Relaxed structures: P63mc AlN(11-20) on C2/c BiVO4(010)

1 cell of AlN(11-20) on 1 of BiVO4(010), with [0001] along [001]; the film is strained by +2.8% and −4.7% in the plane and +1.1% along its normal. The learned potential PET-MAD placed the film on the substrate, for up to three pairs of terminations. DFT then relaxed up to 6 Å on each side of the interface, with the rest of the substrate held and the rest of the film rigid, and the same atoms of each slab alone.

The interface (24 Al, 8 Bi, 24 N, 32 O and 8 V atoms), relaxed in r2SCAN+rVV10:
96
Lattice="5.1104 0 0 0.0016 5.1177 0 0 0 53.76" pbc="T T F"
O 2.406 1.825 6.593
O 0.123 3.327 6.622
V 1.275 2.559 7.548
Bi 3.843 5.098 7.579
O 0.452 1.229 8.434
O 2.111 3.873 8.446
O 3.075 1.259 9.391
O 4.592 3.86 9.392
Bi 1.28 0.001 10.294
V 3.83 2.558 10.29
O 5.068 1.871 11.231
O 2.597 3.245 11.236
O 2.556 0.724 12.322
O 0.001 4.394 12.322
V 3.833 0 13.238
Bi 1.278 2.559 13.243
O 4.546 1.271 14.16
O 3.121 3.847 14.16
O 1.991 1.271 15.228
O 0.566 3.847 15.228
V 1.278 0 16.15
Bi 3.834 2.559 16.145
O 0.001 0.724 17.066
O 2.556 4.394 17.066
O 2.555 1.835 18.104
O 0.001 3.282 18.104
Bi 3.833 0 19.026
V 1.278 2.559 19.021
O 0.565 1.288 19.942
O 1.992 3.83 19.942
O 3.12 1.288 21.01
O 4.547 3.829 21.01
Bi 1.278 0 21.927
V 3.834 2.559 21.932
O 0 1.835 22.848
O 2.557 3.282 22.848
O 2.592 0.716 23.812
O 0.057 4.372 23.915
V 3.839 0.066 24.765
Bi 1.222 2.676 24.81
O 4.471 1.386 25.64
O 3.074 4.009 25.745
O 0.547 3.874 26.719
O 1.814 1.109 27.169
Bi 3.873 2.766 27.67
V 1.131 4.988 28.014
O 4.544 0.118 28.512
O 2.021 3.532 28.711
N 1.926 0.756 29.907
Al 3.815 0.761 30.023
Al 1.298 2.492 30.005
N 4.533 2.489 29.95
Al 3.854 3.319 31.503
Al 1.301 5.056 31.497
N 4.496 5.06 31.538
N 1.947 3.307 31.55
N 1.937 0.742 33.086
Al 3.85 0.763 33.103
Al 1.296 2.492 33.105
N 4.494 2.51 33.089
N 1.942 3.304 34.67
Al 3.853 3.323 34.663
Al 1.3 5.052 34.663
N 4.497 5.072 34.668
N 1.942 0.748 36.236
Al 3.854 0.767 36.236
Al 1.298 2.494 36.236
N 4.496 2.514 36.236
N 1.942 3.307 37.804
Al 3.854 3.326 37.805
Al 1.299 5.053 37.805
N 4.497 5.072 37.805
N 1.942 0.748 39.373
Al 3.854 0.767 39.373
Al 1.298 2.494 39.373
N 4.496 2.514 39.373
N 1.942 3.307 40.942
Al 3.854 3.326 40.942
Al 1.299 5.053 40.942
N 4.497 5.072 40.942
N 1.943 0.748 42.506
Al 3.852 0.77 42.505
Al 1.297 2.492 42.505
N 4.499 2.514 42.506
N 1.94 3.298 44.076
Al 3.853 3.333 44.057
Al 1.298 5.047 44.057
N 4.496 5.082 44.076
N 1.954 0.747 45.641
N 4.509 2.515 45.642
Al 3.866 0.782 45.678
Al 1.31 2.481 45.68
Al 3.753 3.474 47.028
Al 1.198 4.905 47.028
N 1.985 3.307 47.194
N 4.54 5.072 47.194

The strained slab of P63mc AlN(11-20) alone (24 Al and 24 N atoms), relaxed in r2SCAN+rVV10:
48
Lattice="5.1104 0 0 0.0016 5.1177 0 0 0 30.24" pbc="T T F"
N 1.997 0.774 6.491
N 4.552 2.545 6.491
Al 3.769 0.942 6.658
Al 1.214 2.377 6.658
Al 3.885 3.368 8.015
Al 1.331 5.069 8.015
N 1.972 3.331 8.055
N 4.528 5.105 8.055
N 1.957 0.766 9.623
Al 3.872 0.801 9.637
Al 1.317 2.518 9.637
N 4.512 2.553 9.623
N 1.961 3.333 11.199
Al 3.873 3.356 11.195
Al 1.319 5.081 11.195
N 4.517 5.104 11.199
N 1.959 0.777 12.767
Al 3.871 0.796 12.767
Al 1.315 2.523 12.767
N 4.514 2.542 12.767
N 1.96 3.336 14.335
Al 3.872 3.355 14.335
Al 1.316 5.082 14.335
N 4.515 5.101 14.336
N 1.959 0.777 15.904
Al 3.871 0.796 15.904
Al 1.315 2.523 15.904
N 4.514 2.542 15.904
N 1.96 3.336 17.472
Al 3.872 3.355 17.473
Al 1.316 5.082 17.473
N 4.515 5.101 17.473
N 1.961 0.776 19.037
Al 3.87 0.799 19.035
Al 1.315 2.521 19.036
N 4.517 2.542 19.037
N 1.958 3.326 20.607
Al 3.87 3.361 20.588
Al 1.315 5.075 20.588
N 4.513 5.11 20.607
N 1.971 0.775 22.172
Al 3.884 0.81 22.209
Al 1.328 2.509 22.21
N 4.527 2.543 22.172
Al 3.771 3.503 23.559
Al 1.215 4.933 23.559
N 2.003 3.336 23.725
N 4.558 5.1 23.725

The interface (24 Al, 8 Bi, 24 N, 32 O and 8 V atoms), relaxed in r2SCAN+rVV10:
96
Lattice="5.1104 0 0 0.0016 5.1177 0 0 0 53.76" pbc="T T F"
O 2.017 1.145 6.583
O 0.517 3.979 6.588
V 1.276 0.001 7.525
Bi 3.841 2.563 7.559
O 5.075 0.831 8.431
O 2.606 4.291 8.412
O 2.585 1.801 9.371
O 5.09 3.321 9.364
V 1.279 2.558 10.266
Bi 3.837 5.117 10.268
O 0.594 1.327 11.212
O 1.96 3.794 11.206
O 3.12 1.288 12.314
O 4.547 3.829 12.314
Bi 1.278 0 13.231
V 3.834 2.559 13.236
O 0 1.835 14.152
O 2.557 3.282 14.152
O 2.556 0.724 15.191
O 0.001 4.394 15.191
V 3.833 0 16.107
Bi 1.278 2.559 16.112
O 4.546 1.271 17.029
O 3.121 3.847 17.029
O 1.991 1.271 18.096
O 0.566 3.847 18.096
V 1.278 0 19.018
Bi 3.834 2.559 19.013
O 0.001 0.724 19.934
O 2.556 4.394 19.934
O 2.555 1.835 20.973
O 0.001 3.282 20.973
Bi 3.833 0 21.894
V 1.278 2.559 21.889
O 0.565 1.288 22.811
O 1.992 3.83 22.811
O 3.095 1.251 23.872
O 4.513 3.77 23.851
Bi 1.419 0.057 24.782
V 3.844 2.547 24.808
O 0.082 1.884 25.641
O 2.601 3.371 25.696
O 2.744 0.916 26.622
O 4.843 4.391 27.064
Bi 1.356 2.461 27.58
V 3.738 0.117 27.96
O 4.402 1.647 28.547
O 2.145 4.611 28.511
N 4.522 4.286 29.875
N 1.957 2.455 29.974
Al 3.823 2.562 30.005
Al 1.295 4.202 30.034
Al 1.301 1.655 31.509
N 4.506 1.706 31.521
N 1.961 5.036 31.542
Al 3.872 5.074 31.478
N 1.947 2.474 33.089
Al 3.859 2.507 33.091
Al 1.308 4.221 33.101
N 4.506 4.257 33.069
Al 1.308 1.667 34.658
N 4.506 1.692 34.657
N 1.954 5.037 34.662
Al 3.866 5.061 34.65
N 1.952 2.482 36.227
Al 3.864 2.501 36.227
Al 1.308 4.228 36.227
N 4.507 4.247 36.227
Al 1.308 1.669 37.795
N 4.506 1.688 37.796
N 1.953 5.041 37.795
Al 3.865 5.06 37.795
N 1.952 2.482 39.364
Al 3.864 2.501 39.364
Al 1.308 4.228 39.364
N 4.507 4.247 39.364
Al 1.308 1.669 40.933
N 4.506 1.688 40.933
N 1.953 5.041 40.932
Al 3.865 5.06 40.933
N 1.954 2.481 42.497
Al 3.863 2.504 42.495
Al 1.308 4.226 42.496
N 4.51 4.248 42.497
Al 1.306 1.663 44.048
Al 3.863 5.066 44.048
N 4.504 1.698 44.067
N 1.951 5.031 44.067
N 1.965 2.48 45.632
N 4.52 4.248 45.632
Al 3.877 2.515 45.669
Al 1.321 4.214 45.67
Al 3.762 0.09 47.019
Al 1.206 1.521 47.019
N 4.549 1.688 47.185
N 1.996 5.041 47.185
